Relaxed structures: InAs0.25P0.75/In0.5625Ga0.4375Sb on Al0.25Ga0.75Sb(001)

Each layer is strained to the substrate's lattice, and an alloy is one quasirandom cell.

Bulk In0.5625Ga0.4375Sb, strained in its (001) plane (7 Ga, 9 In and 16 Sb atoms), relaxed in r2SCAN+rVV10:
32
Lattice="8.6592 0 0 0 8.6592 0 0 0 13.1204" pbc="T T T"
Ga 4.377 4.373 0.875
In 8.63 4.364 0.868
In 4.367 8.624 0.874
In 8.617 8.61 0.874
Sb 2.258 4.428 2.433
Sb 6.417 4.334 2.546
Sb 2.162 8.552 2.57
Sb 6.491 0.005 2.681
In 2.174 2.211 4.123
Ga 6.474 2.219 4.135
Ga 2.182 6.435 4.12
Ga 6.479 6.45 4.126
Sb 0 6.398 5.633
Sb 8.555 2.263 5.742
Sb 4.331 6.412 5.658
Sb 4.425 2.254 5.765
Ga 4.365 4.371 7.319
Ga 8.621 4.369 7.317
In 4.367 8.627 7.333
In 8.615 8.624 7.332
Sb 2.166 4.336 8.787
Sb 6.491 4.424 8.906
Sb 2.173 0.008 9
Sb 6.477 8.556 9.118
In 2.196 2.239 10.634
In 6.471 2.222 10.64
In 2.189 6.432 10.629
Ga 6.469 6.424 10.631
Sb 8.559 6.474 12.204
Sb 0.006 2.167 12.326
Sb 4.431 6.393 12.302
Sb 4.333 2.272 12.424

A superlattice of the two layers (6 As, 11 Ga, 37 In, 18 P and 24 Sb atoms), relaxed in r2SCAN:
96
Lattice="8.6592 0 0 0 8.6592 0 0 0 36.8401" pbc="T T T"
In 8.594 8.637 0.644
In 8.645 4.346 0.727
In 4.341 4.361 0.718
In 4.393 8.623 0.677
P 2.17 4.339 2.123
P 6.497 8.633 2.146
As 2.16 8.651 2.098
P 6.487 4.35 2.152
In 6.452 2.163 3.535
In 2.207 2.201 3.559
In 2.165 6.46 3.587
In 6.493 6.491 3.589
P 4.335 2.168 5.007
As 8.654 2.168 5.001
P 0 6.487 4.99
P 4.328 6.488 4.993
In 4.333 4.34 6.42
In 8.657 4.378 6.449
In 0.002 8.607 6.439
In 4.327 8.645 6.41
P 2.169 4.351 7.842
P 6.491 4.352 7.837
P 2.17 8.635 7.836
P 6.489 8.634 7.832
In 2.16 2.16 9.209
In 6.499 2.166 9.199
In 2.166 6.497 9.288
In 6.494 6.49 9.28
As 4.334 2.169 10.694
As 8.655 2.161 10.716
P 4.335 6.488 10.685
P 8.654 6.497 10.71
In 4.33 4.381 12.15
In 4.369 8.606 12.125
In 0.001 4.374 12.171
In 8.62 8.614 12.183
P 6.484 4.346 13.562
P 2.176 4.355 13.574
As 2.197 8.641 13.621
P 6.463 8.643 13.606
In 2.236 2.231 15.021
In 6.43 2.186 14.976
In 6.468 6.473 15.009
In 2.194 6.435 15.08
As 8.65 2.158 16.415
P 8.634 6.495 16.4
P 4.347 2.277 16.513
P 4.361 6.391 16.507
Ga 4.366 4.347 17.814
In 8.629 4.38 17.839
In 4.349 8.657 17.845
In 8.637 8.601 17.869
Sb 2.262 4.397 19.402
Sb 6.403 4.338 19.5
Sb 6.486 0.011 19.64
Sb 2.17 8.568 19.567
In 2.172 2.213 21.121
Ga 6.473 2.225 21.091
Ga 2.193 6.422 21.072
Ga 6.468 6.455 21.079
Sb 4.331 6.414 22.627
Sb 8.658 6.403 22.582
Sb 4.434 2.256 22.738
Sb 8.543 2.264 22.715
Ga 4.367 4.374 24.286
Ga 8.617 4.379 24.276
In 4.368 8.628 24.307
In 8.614 8.621 24.301
Sb 2.163 4.343 25.748
Sb 6.492 4.424 25.871
Sb 2.171 0.015 25.973
Sb 6.479 8.556 26.094
In 6.474 2.228 27.613
In 2.195 2.253 27.602
In 2.188 6.433 27.598
Ga 6.47 6.417 27.6
Sb 8.557 6.457 29.175
Sb 0.009 2.181 29.3
Sb 4.432 6.384 29.269
Sb 4.332 2.288 29.395
In 4.372 8.625 30.94
In 8.608 8.606 30.942
Ga 4.378 4.38 30.988
In 8.634 4.364 30.988
Sb 2.263 4.437 32.562
Sb 2.161 8.541 32.617
Sb 6.417 4.333 32.669
Sb 6.489 0.004 32.75
In 2.178 2.174 34.192
Ga 6.468 2.195 34.238
Ga 2.181 6.473 34.227
Ga 6.483 6.469 34.229
Sb -0.001 6.457 35.735
Sb 4.407 2.173 35.848
Sb 8.57 2.195 35.806
Sb 4.334 6.481 35.753
